Relaxed structures from a DFT study of the Σ21 (4-21)[11-2] symmetric tilt grain boundary in rock-salt TiC

They can include metastable forms and reference structures, such as a clean host or a free molecule. Learned potentials proposed many of the starting structures, and made any amorphous part.

One form of the boundary (50 C and 50 Ti atoms), relaxed in r2SCAN:
100
Lattice="5.3002 0 0 0 8.0961 0 0 0 24.2533" pbc="T T T"
Ti 4.773 1.502 0.247
C 2.116 5.561 0.262
C 3.002 2.668 0.707
Ti 0.345 6.711 0.739
Ti 1.227 3.829 1.196
C 3.89 7.857 1.192
Ti 2.114 0.92 1.64
C 4.771 4.98 1.693
C 0.339 2.076 2.101
Ti 3.001 6.129 2.141
Ti 3.893 3.254 2.548
C 1.245 7.28 2.65
Ti 4.779 0.324 3.045
C 2.122 4.424 3.1
C 3.005 1.48 3.496
Ti 0.343 5.565 3.633
Ti 1.222 2.66 3.929
C 3.895 6.722 4.179
Ti 2.153 7.853 4.44
C 4.754 3.843 4.561
C 0.349 0.863 4.948
Ti 3.003 4.947 4.916
Ti 3.868 2.077 5.212
C 2.061 3.229 5.687
C 1.236 6.08 5.692
Ti 4.749 7.446 6.07
Ti 0.431 4.243 6.448
C 3.106 0.487 6.471
Ti 1.384 1.496 6.564
C 2.642 3.27 6.95
C 1.853 5.992 6.919
Ti 4.11 1.937 7.891
C 0.51 0.756 8.156
Ti 3.245 4.897 8.213
C 4.991 3.731 8.568
Ti 2.353 7.743 8.582
C 4.072 6.572 9.021
Ti 1.387 2.561 9.195
C 3.175 1.357 9.554
Ti 0.48 5.404 9.602
Ti 4.973 0.176 10.036
C 2.297 4.288 9.973
C 1.422 7.154 10.417
Ti 4.063 3.118 10.549
C 0.539 1.963 10.965
Ti 3.165 6.018 10.972
C 4.955 4.856 11.414
Ti 2.305 0.796 11.46
Ti 1.416 3.694 11.937
C 4.063 7.742 11.9
C 3.184 2.535 12.388
Ti 0.527 6.594 12.373
C 2.298 5.428 12.834
Ti 4.955 1.385 12.866
C 1.41 0.239 13.319
Ti 4.073 4.267 13.322
C 0.529 3.116 13.819
Ti 3.186 7.176 13.766
C 4.961 6.02 14.228
Ti 2.299 1.967 14.268
Ti 1.407 4.842 14.675
C 4.056 0.816 14.776
C 3.178 3.673 15.226
Ti 0.521 7.773 15.172
C 2.296 6.616 15.622
Ti 4.957 2.531 15.759
Ti 4.078 5.436 16.056
C 1.405 1.375 16.306
Ti 3.147 0.243 16.567
C 0.546 4.253 16.688
Ti 2.297 3.15 17.043
C 4.952 7.233 17.075
Ti 1.432 6.019 17.338
C 4.065 2.016 17.818
C 3.239 4.867 17.814
Ti 0.551 0.65 18.196
Ti 4.869 3.853 18.575
C 2.194 7.609 18.597
Ti 3.916 6.601 18.69
C 3.447 2.104 19.046
C 2.659 4.826 19.076
Ti 1.19 6.159 20.018
Ti 2.055 3.199 20.34
C 4.79 7.34 20.282
Ti 2.947 0.354 20.708
C 0.309 4.365 20.695
C 1.229 1.525 21.148
Ti 3.914 5.535 21.321
Ti 4.82 2.692 21.728
C 2.125 6.739 21.681
C 3.003 3.808 22.099
Ti 0.327 7.92 22.163
C 3.878 0.942 22.544
Ti 1.237 4.978 22.675
Ti 2.136 2.078 23.099
C 4.761 6.133 23.092
C 0.345 3.24 23.541
Ti 2.995 7.3 23.587
C 1.237 0.354 24.027
Ti 3.884 4.402 24.064

One form of the boundary (50 C and 50 Ti atoms), relaxed in r2SCAN:
100
Lattice="5.3002 0 0 0 8.0961 0 0 0 24.2535" pbc="T T T"
C 2.299 1.379 0.235
Ti 4.955 5.433 0.202
Ti 0.528 2.546 0.695
C 3.184 6.583 0.68
Ti 1.416 7.742 1.131
C 4.063 3.694 1.168
Ti 2.305 4.843 1.608
C 4.956 0.807 1.654
Ti 3.165 1.97 2.096
C 0.539 6.011 2.103
Ti 4.063 7.166 2.52
C 1.422 3.106 2.651
Ti 4.973 4.223 3.033
C 2.298 0.24 3.096
Ti 0.48 1.355 3.467
C 3.175 5.405 3.514
Ti 1.387 6.608 3.873
C 4.072 2.523 4.047
Ti 2.354 3.694 4.487
C 4.991 7.779 4.5
Ti 3.245 0.848 4.855
C 0.51 4.803 4.913
Ti 4.11 5.985 5.178
C 1.853 1.943 6.149
C 2.643 7.318 6.12
Ti 1.385 5.544 6.505
Ti 0.431 0.195 6.62
C 3.106 4.535 6.598
Ti 4.749 3.399 6.999
C 1.236 2.033 7.377
C 2.061 7.278 7.381
Ti 3.868 6.126 7.857
C 0.349 4.912 8.12
Ti 3.003 0.899 8.152
C 4.754 7.891 8.507
Ti 2.153 3.805 8.628
C 3.895 2.674 8.889
Ti 1.222 6.709 9.139
Ti 0.343 1.517 9.436
C 3.004 5.529 9.573
C 2.122 0.376 9.969
Ti 4.779 4.372 10.023
C 1.245 3.232 10.419
Ti 3.893 7.302 10.521
Ti 3.001 2.081 10.927
C 0.339 6.125 10.967
C 4.771 0.933 11.376
Ti 2.114 4.969 11.429
C 3.89 3.809 11.877
Ti 1.227 7.878 11.873
Ti 0.345 2.663 12.329
C 3.002 6.717 12.361
C 2.116 1.513 12.807
Ti 4.773 5.551 12.822
Ti 3.884 0.354 13.258
C 1.237 4.403 13.295
Ti 2.995 3.253 13.735
C 0.345 7.289 13.781
C 4.761 2.086 14.23
Ti 2.135 6.126 14.223
Ti 1.237 0.93 14.647
C 3.878 4.99 14.778
Ti 0.327 3.873 15.159
C 3.003 7.856 15.222
C 2.125 2.691 15.641
Ti 4.82 6.741 15.594
Ti 3.913 1.488 16
C 1.228 5.573 16.174
C 0.309 0.317 16.627
Ti 2.947 4.402 16.613
C 4.79 3.293 17.04
Ti 2.055 7.248 16.982
Ti 1.19 2.112 17.304
C 2.657 0.778 18.246
C 3.447 6.153 18.275
Ti 3.915 2.552 18.631
C 2.194 3.561 18.725
Ti 4.869 7.901 18.747
Ti 0.551 4.698 19.126
C 3.239 0.818 19.508
C 4.064 6.063 19.503
Ti 1.432 1.971 19.984
C 4.952 3.185 20.247
Ti 2.297 7.197 20.279
C 0.546 0.205 20.634
Ti 3.147 4.291 20.755
C 1.405 5.422 21.016
Ti 4.078 1.387 21.266
Ti 4.957 6.579 21.563
C 2.296 2.568 21.7
C 3.178 7.72 22.096
Ti 0.521 3.724 22.15
C 4.056 4.864 22.546
Ti 1.407 0.794 22.647
C 4.961 1.971 23.094
Ti 2.299 6.015 23.054
C 0.529 7.164 23.503
Ti 3.187 3.127 23.556
Ti 4.073 0.218 23.999
C 1.41 4.287 24.003

One form of the boundary (100 C and 100 Ti atoms), relaxed in r2SCAN:
200
Lattice="10.6003 0 0 0 8.0961 0 0 0 24.0167" pbc="T T T"
C 6.591 8.067 -0.001
Ti 4.829 1.123 0.425
Ti 10.128 1.132 0.414
C 2.176 5.179 0.482
C 7.476 5.175 0.488
C 3.065 2.285 0.905
C 8.361 2.289 0.916
Ti 0.405 6.336 0.928
Ti 5.706 6.334 0.951
Ti 1.288 3.449 1.335
Ti 6.594 3.452 1.351
C 3.947 7.473 1.436
C 9.244 7.482 1.423
Ti 2.19 0.527 1.816
Ti 7.494 0.527 1.834
C 4.825 4.608 1.929
C 10.13 4.603 1.899
C 0.406 1.703 2.284
C 5.706 1.694 2.32
Ti 3.028 5.742 2.384
Ti 8.355 5.747 2.417
Ti 3.925 2.854 2.705
Ti 9.224 2.876 2.727
C 1.297 6.908 2.899
C 6.598 6.902 2.938
Ti 10.159 8.059 3.218
C 2.173 4.008 3.309
C 7.462 4.032 3.341
Ti 4.863 8.023 3.259
C 3.069 1.111 3.726
C 8.37 1.126 3.722
Ti 0.382 5.134 3.7
Ti 5.674 5.139 3.727
Ti 1.258 2.289 3.98
Ti 6.579 2.275 4.003
C 9.261 6.283 4.37
C 3.914 6.254 4.524
Ti 2.169 7.612 4.699
C 10.219 3.452 4.813
Ti 7.506 7.552 4.783
C 4.938 3.493 4.903
C 0.436 0.616 5.158
C 5.734 0.589 5.188
Ti 3.05 4.38 5.196
Ti 8.344 4.52 5.22
Ti 4.081 1.685 5.364
Ti 9.366 1.692 5.352
C 9.826 6.031 5.627
C 3.529 6.314 5.975
C 6.956 6.035 6.248
C 2.141 6.07 6.358
Ti 1.447 1.74 6.611
Ti 6.753 1.682 6.623
Ti 0.465 4.657 6.709
C 8.421 0.605 6.825
Ti 5.778 4.408 6.79
C 3.121 0.691 6.87
C 2.29 3.495 7.187
C 7.594 3.465 7.176
Ti 4.873 7.609 7.208
Ti 10.215 7.616 7.187
C 6.59 6.288 7.582
C 1.45 6.364 7.583
Ti 3.963 2.332 7.996
Ti 9.269 2.336 7.975
Ti 8.386 5.182 8.246
C 0.468 1.177 8.25
C 5.772 1.158 8.272
Ti 3.128 5.188 8.275
C 10.178 4.1 8.615
C 4.876 4.062 8.677
Ti 2.27 0.018 8.771
Ti 7.57 8.091 8.753
C 9.318 6.949 9.037
C 4.015 6.967 9.089
Ti 1.334 2.948 9.23
Ti 6.641 2.903 9.262
Ti 0.468 5.807 9.579
Ti 5.766 5.796 9.56
C 3.118 1.76 9.691
C 8.424 1.751 9.676
Ti 10.204 0.583 10.141
C 2.243 4.663 10.08
C 7.547 4.654 10.065
Ti 4.904 0.58 10.155
Ti 4.01 3.509 10.643
Ti 9.308 3.505 10.626
C 1.359 7.536 10.557
C 6.66 7.53 10.557
Ti 3.131 6.389 11.044
Ti 8.423 6.387 11.032
C 0.475 2.347 11.061
C 5.777 2.34 11.079
C 4.891 5.228 11.512
C 10.196 5.234 11.484
Ti 2.24 1.191 11.564
Ti 7.542 1.181 11.561
C 4.009 0.029 12.007
C 9.307 0.025 11.986
Ti 1.359 4.075 11.989
Ti 6.658 4.081 11.984
Ti 0.473 6.965 12.423
Ti 5.772 6.973 12.433
C 3.125 2.921 12.497
C 8.425 2.917 12.49
Ti 10.196 1.761 12.936
C 2.239 5.807 12.924
C 7.535 5.811 12.913
Ti 4.894 1.762 12.959
Ti 9.313 4.647 13.344
C 1.356 0.614 13.431
C 6.653 0.624 13.444
Ti 4.007 4.644 13.36
Ti 3.106 7.569 13.842
Ti 8.41 7.569 13.824
C 0.47 3.493 13.908
C 5.775 3.489 13.938
C 4.894 6.402 14.329
C 10.195 6.394 14.293
Ti 2.245 2.349 14.425
Ti 7.573 2.354 14.392
Ti 1.377 5.221 14.736
Ti 6.675 5.242 14.713
C 4.003 1.194 14.946
C 9.303 1.188 14.908
Ti 0.441 0.037 15.227
Ti 5.738 0.073 15.268
C 3.139 4.064 15.35
C 8.427 4.088 15.317
Ti 4.926 2.957 15.736
Ti 10.219 2.962 15.708
C 2.23 6.97 15.73
C 7.531 6.985 15.734
Ti 4.021 5.821 16.012
Ti 9.342 5.807 15.989
C 1.339 1.813 16.378
C 6.686 1.842 16.532
Ti 8.431 0.484 16.707
Ti 3.094 0.544 16.791
C 0.382 4.644 16.822
C 5.662 4.603 16.912
Ti 2.256 3.576 17.228
Ti 7.551 3.716 17.204
C 4.866 7.507 17.196
C 10.164 7.48 17.166
Ti 1.234 6.404 17.36
Ti 6.52 6.411 17.372
C 0.775 2.065 17.635
C 7.072 1.782 17.983
C 3.645 2.061 18.257
C 8.459 2.027 18.366
Ti 3.847 6.414 18.631
Ti 9.153 6.356 18.619
Ti 10.135 3.439 18.717
Ti 4.822 3.688 18.798
C 2.18 7.491 18.834
C 7.48 7.405 18.878
Ti 0.386 0.48 19.195
Ti 5.727 0.488 19.217
C 3.006 4.632 19.184
C 8.31 4.601 19.195
C 9.151 1.732 19.592
C 4.01 1.808 19.59
Ti 1.331 5.76 19.984
Ti 6.637 5.765 20.004
Ti 2.214 2.914 20.254
Ti 7.473 2.908 20.284
C 4.829 6.938 20.28
C 10.133 6.919 20.259
C 0.422 3.996 20.623
C 5.725 4.034 20.685
Ti 3.031 0.005 20.761
Ti 8.33 8.078 20.779
C 1.282 1.147 21.046
C 6.585 1.129 21.098
Ti 9.267 5.148 21.239
Ti 3.959 5.193 21.271
Ti 4.834 2.3 21.569
Ti 10.133 2.289 21.587
C 2.177 6.346 21.685
C 7.482 6.336 21.699
C 3.053 3.442 22.074
C 8.358 3.433 22.089
Ti 0.396 7.513 22.149
Ti 5.697 7.517 22.164
C 3.94 0.566 22.566
C 9.241 0.56 22.566
Ti 1.292 4.591 22.634
Ti 6.591 4.587 22.651
Ti 2.178 1.709 23.041
Ti 7.47 1.707 23.052
C 10.125 5.749 23.069
C 4.823 5.756 23.087
C 0.404 2.862 23.492
C 5.71 2.868 23.52
Ti 3.058 6.915 23.569
Ti 8.36 6.905 23.573
Ti 3.942 4.015 23.993
Ti 9.241 4.021 23.997
C 1.293 8.071 23.995

One form of the boundary (50 C and 50 Ti atoms), relaxed in r2SCAN:
100
Lattice="5.3002 0 0 0 8.0961 0 0 0 24.0605" pbc="T T T"
C 2.251 1.835 0.314
Ti 4.911 5.88 0.282
C 3.138 7.039 0.733
Ti 0.483 3.001 0.799
C 4.022 4.15 1.232
Ti 1.373 0.104 1.259
C 4.91 1.257 1.737
Ti 2.252 5.31 1.67
Ti 3.139 2.414 2.193
C 0.486 6.467 2.159
Ti 4.019 7.625 2.597
C 1.369 3.558 2.672
C 2.259 0.684 3.144
Ti 4.911 4.708 3.083
Ti 0.489 1.828 3.636
C 3.132 5.881 3.551
Ti 1.353 7.046 3.992
C 4.03 2.983 4.151
Ti 2.271 4.137 4.464
C 4.904 0.107 4.601
Ti 3.138 1.216 4.976
C 0.474 5.286 4.977
Ti 3.967 6.455 5.263
C 1.408 2.349 5.683
Ti 4.872 3.634 5.983
C 2.262 7.593 5.995
Ti 0.549 0.545 6.435
C 3.128 4.781 6.366
Ti 1.441 5.818 6.643
C 2.104 2.027 6.917
C 3.54 2.239 7.254
Ti 4.078 5.69 7.91
Ti 3.066 0.297 8.03
C 0.433 4.603 8.062
C 4.995 7.5 8.255
Ti 2.167 3.51 8.543
C 3.933 2.148 8.708
Ti 1.281 6.265 9.263
Ti 0.372 1.019 9.544
C 3.064 5.098 9.54
C 2.175 7.993 9.928
Ti 4.85 3.921 10
C 1.283 2.779 10.339
Ti 3.907 6.83 10.57
Ti 3.016 1.62 10.864
C 0.391 5.674 10.947
C 4.816 0.487 11.321
Ti 2.179 4.497 11.432
C 3.932 3.351 11.817
Ti 1.276 7.423 11.91
Ti 0.389 2.216 12.312
C 3.05 6.261 12.344
C 2.162 1.058 12.763
Ti 4.818 5.095 12.83
C 1.278 3.946 13.263
Ti 3.927 7.992 13.289
Ti 3.048 2.786 13.7
C 0.39 6.839 13.767
C 4.814 1.629 14.189
Ti 2.161 5.682 14.223
Ti 1.281 0.472 14.627
C 3.931 4.538 14.703
Ti 0.389 3.389 15.113
C 3.041 7.412 15.175
C 2.168 2.215 15.582
Ti 4.811 6.268 15.666
Ti 3.947 1.05 16.022
C 1.27 5.113 16.181
Ti 3.03 3.959 16.494
C 0.396 7.989 16.631
C 4.826 2.81 17.007
Ti 2.162 6.88 17.006
Ti 1.333 1.641 17.294
C 3.892 5.747 17.713
C 3.038 0.503 18.026
Ti 0.428 4.462 18.014
C 2.172 3.315 18.396
Ti 4.751 7.551 18.466
Ti 3.859 2.278 18.673
C 3.196 6.069 18.947
C 1.76 5.858 19.284
Ti 1.222 2.406 19.94
C 4.867 3.494 20.093
Ti 2.234 7.799 20.06
C 0.305 0.596 20.285
Ti 3.133 4.586 20.573
C 1.368 5.949 20.738
Ti 4.019 1.831 21.293
C 2.236 2.998 21.57
Ti 4.928 7.077 21.574
C 3.126 0.103 21.958
Ti 0.45 4.176 22.03
C 4.018 5.317 22.369
Ti 1.393 1.266 22.6
Ti 2.284 6.476 22.894
C 4.909 2.422 22.977
C 0.484 7.609 23.351
Ti 3.121 3.599 23.462
C 1.368 4.745 23.847
Ti 4.024 0.673 23.94

One form of the boundary (50 C and 50 Ti atoms), relaxed in r2SCAN:
100
Lattice="5.3002 0 0 0 8.0961 0 0 0 24.0377" pbc="T T T"
Ti 3.975 0 0.001
C 1.325 4.048 0.001
Ti 4.859 5.207 0.431
C 2.208 1.155 0.492
C 3.095 6.364 0.927
Ti 0.443 2.315 0.956
C 3.978 3.461 1.439
Ti 1.326 7.526 1.358
Ti 2.225 4.604 1.845
C 4.862 0.582 1.926
C 0.439 5.774 2.316
Ti 3.076 1.727 2.43
Ti 3.953 6.942 2.746
C 1.33 2.883 2.939
Ti 4.898 4.027 3.241
C 2.185 0.003 3.343
Ti 0.406 1.102 3.722
C 3.098 5.197 3.744
Ti 1.291 6.353 4.012
C 3.969 2.241 4.374
Ti 2.227 3.538 4.798
C 4.925 7.526 4.847
Ti 3.049 0.454 5.239
C 0.455 4.669 5.17
Ti 4.088 5.75 5.38
C 4.368 2.07 5.691
C 1.718 2.07 6.33
Ti 1.438 5.75 6.641
Ti 0.399 0.454 6.781
C 3.105 4.669 6.851
Ti 4.877 3.538 7.222
C 2.275 7.526 7.174
C 1.319 2.241 7.647
Ti 3.941 6.353 8.009
Ti 3.056 1.102 8.299
C 0.448 5.197 8.277
C 4.836 0.003 8.678
Ti 2.248 4.027 8.779
C 3.98 2.883 9.082
Ti 1.303 6.942 9.275
Ti 0.426 1.727 9.591
C 3.089 5.774 9.705
C 2.212 0.582 10.094
Ti 4.875 4.604 10.176
C 1.328 3.461 10.582
Ti 3.976 7.526 10.663
Ti 3.093 2.315 11.065
C 0.444 6.364 11.094
C 4.858 1.155 11.528
Ti 2.209 5.207 11.59
Ti 1.325 0 12.02
C 3.975 4.048 12.02
Ti 0.441 2.89 12.45
C 3.092 6.941 12.511
C 2.206 1.732 12.946
Ti 4.857 5.781 12.975
Ti 3.974 0.57 13.377
C 1.322 4.635 13.458
Ti 3.075 3.493 13.864
C 0.438 7.514 13.945
C 4.862 2.322 14.335
Ti 2.224 6.369 14.449
Ti 1.347 1.155 14.765
C 3.97 5.213 14.957
Ti 0.402 4.069 15.26
C 3.115 8.093 15.362
Ti 4.894 6.994 15.741
C 2.202 2.899 15.763
Ti 4.009 1.743 16.031
C 1.331 5.855 16.393
Ti 3.073 4.558 16.817
C 0.375 0.57 16.866
C 4.845 3.428 17.188
Ti 2.251 7.642 17.258
Ti 1.212 2.346 17.398
C 0.932 6.026 17.709
C 3.582 6.026 18.349
Ti 3.862 2.346 18.66
Ti 4.901 7.642 18.8
C 2.195 3.428 18.87
C 3.025 0.57 19.192
Ti 0.423 4.558 19.241
C 3.981 5.855 19.666
Ti 1.359 1.743 20.028
C 4.852 2.899 20.296
Ti 2.244 6.994 20.318
C 0.465 8.093 20.696
Ti 3.052 4.069 20.798
C 1.32 5.213 21.101
Ti 3.997 1.155 21.294
Ti 4.874 6.369 21.61
C 2.211 2.322 21.724
C 3.088 7.514 22.113
Ti 0.425 3.493 22.195
C 3.972 4.635 22.601
Ti 1.324 0.57 22.681
C 4.856 1.732 23.112
Ti 2.207 5.781 23.084
C 0.442 6.941 23.547
Ti 3.091 2.89 23.609

The cleaved cell (50 C and 50 Ti atoms, net moment 1 μB), relaxed in r2SCAN:
100
Lattice="5.3002 0 0 0 8.0961 0 0 0 37.2533" pbc="T T F"
Ti 5.29 7.12 6.771
C 2.014 1.404 6.87
C 0.736 0.925 7.207
C 1.529 6.086 7.163
Ti 4.015 1.924 7.321
Ti 3.19 4.922 7.766
C 4.835 3.644 8.024
Ti 2.366 7.718 8.197
C 4.148 6.602 8.436
Ti 1.364 2.548 8.645
C 3.248 1.361 9.103
Ti 0.555 5.412 9.052
C 2.296 4.271 9.453
Ti 4.974 0.207 9.629
Ti 4.067 3.111 10.035
C 1.449 7.168 9.982
C 0.547 1.96 10.452
Ti 3.203 6.001 10.517
C 4.965 4.851 10.916
Ti 2.316 0.81 10.956
Ti 1.42 3.689 11.43
C 4.104 7.745 11.394
C 3.195 2.541 11.893
Ti 0.559 6.582 11.877
C 2.321 5.427 12.338
Ti 4.973 1.39 12.386
C 1.431 0.241 12.834
Ti 4.088 4.265 12.825
C 0.545 3.114 13.319
Ti 3.207 7.174 13.272
C 4.981 6.016 13.739
Ti 2.313 1.966 13.763
Ti 1.426 4.843 14.173
C 4.074 0.817 14.275
C 3.194 3.674 14.729
Ti 0.542 7.768 14.67
C 2.316 6.616 15.128
Ti 4.971 2.532 15.253
Ti 4.094 5.436 15.564
C 1.421 1.375 15.807
Ti 3.165 0.241 16.064
C 0.561 4.252 16.206
Ti 2.312 3.15 16.537
C 4.971 7.235 16.576
Ti 1.453 6.019 16.842
C 4.075 2.017 17.323
C 3.248 4.871 17.325
Ti 0.576 0.655 17.684
Ti 4.874 3.86 18.076
C 2.209 7.614 18.102
Ti 3.935 6.613 18.197
C 3.421 2.114 18.527
C 2.719 4.849 18.617
Ti 1.208 6.173 19.523
Ti 2.069 3.209 19.845
C 4.806 7.351 19.788
Ti 2.963 0.361 20.225
C 0.329 4.372 20.194
C 1.242 1.533 20.66
Ti 3.927 5.537 20.813
Ti 4.841 2.7 21.242
C 2.14 6.749 21.187
C 3.021 3.814 21.604
Ti 0.344 7.932 21.673
C 3.896 0.952 22.054
Ti 1.252 4.986 22.174
Ti 2.157 2.086 22.61
C 4.778 6.145 22.593
C 0.362 3.247 23.05
Ti 3.014 7.311 23.086
C 1.256 0.368 23.542
Ti 3.9 4.405 23.56
Ti 4.79 1.52 24.021
C 2.134 5.568 24.006
C 3.021 2.672 24.473
Ti 0.362 6.726 24.472
Ti 1.26 3.828 24.939
C 3.901 7.884 24.96
Ti 2.135 0.933 25.403
C 4.782 4.988 25.43
C 0.381 2.092 25.908
Ti 3.012 6.143 25.868
Ti 3.901 3.26 26.346
C 1.255 7.307 26.388
Ti 4.769 0.358 26.799
C 2.14 4.412 26.858
Ti 0.361 5.544 27.253
C 3.008 1.526 27.392
Ti 1.254 2.638 27.698
C 3.892 6.731 27.849
C 4.851 3.787 28.243
Ti 2.076 7.856 28.178
Ti 2.977 5.042 28.643
C 0.331 0.9 28.791
Ti 3.983 2.145 29.092
C 1.187 6.162 29.251
Ti 4.881 7.315 29.513
Ti 0.391 4.375 30.026
C 2.377 3.602 30.15
C 3.644 3.873 30.482
